Relaxed surfaces of O3TlPa (Pm-3m)

Miller indices refer to the conventional cell with roughly a = 4.4 Å. A slab's termination, or an adsorbate's site, needn't be the most stable one. Unless it was free, the lattice is the bulk crystal's, which may come from another functional.

A (100) slab (24 O, 8 Pa and 8 Tl atoms), relaxed in r2SCAN:
40
Lattice="4.3775 0 0 0 8.7549 0 0 0 33.0099" pbc="T T F"
Tl 0 3.669 7.507
O 2.189 2.392 7.925
Pa 2.189 2.186 9.906
O 0 2.395 9.899
O 0 6.572 9.869
O 2.189 4.528 9.961
Pa 2.189 6.591 9.999
O 2.189 8.655 9.977
Tl 0 0.017 12.127
O 2.189 2.212 12.097
Tl 0 4.359 12.054
O 2.189 6.6 12.147
O 2.189 0.023 14.31
O 0 2.199 14.298
Pa 2.189 2.212 14.3
O 2.189 4.396 14.329
O 0 6.609 14.333
Pa 2.189 6.584 14.335
Tl 0 0.018 16.504
O 2.189 2.21 16.49
Tl 0 4.396 16.506
O 2.189 6.587 16.52
O 2.189 0.018 18.681
O 0 2.232 18.677
Pa 2.189 2.206 18.675
O 2.189 4.4 18.7
O 0 6.577 18.712
Pa 2.189 6.589 18.71
O 2.189 2.223 20.863
Tl 0 4.394 20.883
O 2.189 6.589 20.913
Tl 0 8.736 20.956
O 2.189 0.15 23.049
Pa 2.189 2.214 23.011
O 2.189 4.278 23.033
O 0 2.195 23.141
Pa 2.189 6.564 23.104
O 0 6.772 23.111
O 2.189 6.77 25.085
Tl 0 8.046 25.503

A (110) slab (15 O, 5 Pa and 5 Tl atoms), relaxed in r2SCAN:
25
Lattice="4.3775 0 0 0 6.1907 0 0 0 30.9767" pbc="T T F"
O 2.189 1.483 8.03
Tl 0 2.746 8.567
Pa 2.189 0.039 9.388
O 0 0.149 9.352
O 2.189 4.638 10.755
O 2.189 1.501 10.967
Tl 0 0.055 12.437
O 0 3.114 12.419
Pa 2.189 3.125 12.387
O 2.189 4.694 13.913
O 2.189 1.598 13.966
O 0 0.043 15.488
Pa 2.189 0.036 15.488
Tl 0 3.118 15.488
O 2.189 1.598 17.011
O 2.189 4.694 17.064
Tl 0 0.055 18.54
O 0 3.114 18.558
Pa 2.189 3.125 18.59
O 2.189 1.501 20.01
O 2.189 4.638 20.222
Pa 2.189 0.039 21.589
O 0 0.149 21.624
Tl 0 2.746 22.41
O 2.189 1.483 22.947

A (310) slab (48 O, 16 Pa and 16 Tl atoms), relaxed in r2SCAN:
80
Lattice="8.7549 0 0 0 13.8428 0 0 0 26.5742" pbc="T T F"
O 2.189 4.449 7.828
O 4.575 2.678 8.247
O 8.557 2.678 8.247
O 2.189 11.281 8.191
Tl 0.345 9.557 8.284
Tl 4.032 9.557 8.284
Pa 2.189 2.679 8.456
Pa 6.566 2.58 8.565
O 2.189 0.722 8.917
O 6.566 0.553 9.04
O 2.189 8.081 9.186
Tl 0.177 5.96 9.423
Tl 4.201 5.96 9.423
O 6.566 7.327 9.399
Pa 2.189 12.418 9.832
O 4.457 12.379 9.867
O 8.675 12.379 9.867
Pa 6.566 12.399 9.956
O 6.566 10.351 10.241
O 6.566 3.507 10.413
O 2.189 3.235 10.545
O 2.189 10.513 10.919
Pa 6.566 8.266 11.139
O 0.031 8.275 11.18
O 4.347 8.275 11.18
Tl 0.053 1.313 11.331
Tl 4.324 1.313 11.331
Pa 2.189 8.344 11.283
O 2.189 6.117 11.643
O 2.189 13.361 11.789
O 6.566 13.101 11.985
O 6.566 6.195 12.149
Pa 2.189 4.156 12.514
O 4.379 4.085 12.612
Pa 6.566 4.148 12.575
O 8.754 4.085 12.612
Tl 0.064 11.049 12.64
Tl 4.314 11.049 12.64
O 6.566 9.129 13.137
O 6.566 2.068 13.221
O 2.189 2.085 13.353
O 2.189 8.866 13.437
Tl 4.441 6.947 13.934
Tl 8.691 6.947 13.934
Pa 2.189 0.005 13.999
O 0.001 0.067 13.962
O 4.376 0.067 13.962
Pa 6.566 13.839 14.06
O 2.189 11.801 14.426
O 2.189 4.895 14.589
O 6.566 4.634 14.785
O 6.566 11.878 14.931
Tl 4.431 2.84 15.243
Tl 8.702 2.84 15.243
Pa 6.566 9.652 15.291
Pa 2.189 9.73 15.435
O 4.408 9.72 15.394
O 8.724 9.72 15.394
O 6.566 7.483 15.655
O 6.566 0.918 16.029
O 2.189 0.645 16.161
O 2.189 7.644 16.333
Pa 2.189 5.596 16.619
O 0.08 5.616 16.707
O 4.298 5.616 16.707
Pa 6.566 5.577 16.743
O 2.189 10.668 17.175
Tl 4.554 12.036 17.151
Tl 8.578 12.036 17.151
O 6.566 9.915 17.388
O 2.189 3.6 17.535
O 6.566 3.43 17.657
Pa 2.189 1.573 18.009
Pa 6.566 1.474 18.118
O 0.197 1.475 18.327
O 4.18 1.475 18.327
Tl 4.723 8.439 18.29
Tl 8.41 8.439 18.29
O 6.566 6.714 18.383
O 6.566 13.546 18.747

A (210) slab (36 O, 12 Pa and 12 Tl atoms), relaxed in r2SCAN:
60
Lattice="8.7549 0 0 0 9.7883 0 0 0 27.246" pbc="T T F"
Tl 8.709 5.305 7.788
O 2.26 0.744 7.93
Tl 3.807 2.802 8.134
O 4.577 8.749 8.524
O 8.608 8.763 8.536
Pa 6.585 8.717 8.848
Pa 2.229 8.843 8.822
O 7.052 3.947 8.92
O 1.804 3.961 8.853
Tl 0.097 2.093 9.538
O 6.624 6.81 9.575
O 2.172 6.966 9.571
O 4.329 4.699 10.488
O 6.549 9.772 10.62
Pa 6.555 4.826 10.667
Pa 2.197 4.907 10.694
O 2.243 9.712 10.767
O 0.044 5.066 10.871
O 2.068 2.938 11.725
O 6.694 2.906 11.771
Tl 0.029 7.753 11.76
Tl 4.369 7.797 11.798
Pa 6.582 0.973 12.631
O 6.439 5.891 12.574
O 2.339 5.983 12.593
O 0.016 0.89 12.682
Pa 2.197 1.007 12.659
O 4.388 0.995 12.791
Tl 0.007 3.91 13.587
O 6.578 8.793 13.559
Tl 4.384 3.921 13.659
O 2.201 8.826 13.687
O 0.011 6.836 14.455
Pa 6.575 6.824 14.587
Pa 2.205 6.858 14.615
O 4.394 6.941 14.564
O 6.717 1.848 14.653
O 2.062 1.939 14.672
Tl 8.747 0.034 15.448
Tl 4.407 0.078 15.486
O 2.316 4.924 15.475
O 6.445 4.893 15.521
O 4.421 2.765 16.375
O 6.621 7.907 16.479
Pa 6.574 2.923 16.552
Pa 2.178 3.004 16.579
O 2.172 7.847 16.626
O 8.707 3.132 16.758
O 6.55 0.865 17.675
O 2.247 1.021 17.671
Tl 4.475 5.737 17.708
O 2.674 3.884 18.326
O 6.182 3.869 18.393
Pa 6.606 8.776 18.424
Pa 2.208 8.902 18.398
O 0.2 8.87 18.722
O 4.231 8.856 18.71
Tl 8.185 5.029 19.112
O 6.638 7.087 19.316
Tl 4.331 2.526 19.458

A (211) slab (18 O, 6 Pa and 6 Tl atoms), relaxed in r2SCAN:
30
Lattice="6.1907 0 0 0 7.582 0 0 0 26.2226" pbc="T T F"
Tl 5.026 2.429 7.438
O 5.254 7.562 7.687
Pa 0.016 6.278 8.781
O 3.213 2.412 8.904
O 4.683 4.964 9.367
O 1.528 5.083 9.388
Tl 3.174 0.226 10.345
Pa 3.129 3.775 10.404
O 0.095 7.567 10.455
O 1.623 2.508 11.445
O 4.659 2.51 11.465
O 3.14 5.064 12.112
Pa 0.047 1.282 12.257
Tl 0.041 5.029 12.326
O 1.595 0.014 13.145
O 4.69 7.568 13.078
Tl 3.136 2.553 13.897
Pa 3.142 6.3 13.965
O 0.045 2.518 14.111
O 1.564 5.072 14.757
O 4.719 5.074 14.777
O 3.19 0.015 15.767
Pa 0.034 3.807 15.819
Tl 0.079 7.356 15.877
O 4.624 2.499 16.834
O 1.588 2.618 16.856
O 0.118 5.17 17.318
Pa 3.111 1.304 17.441
O 2.159 0.02 18.536
Tl 1.93 5.153 18.785
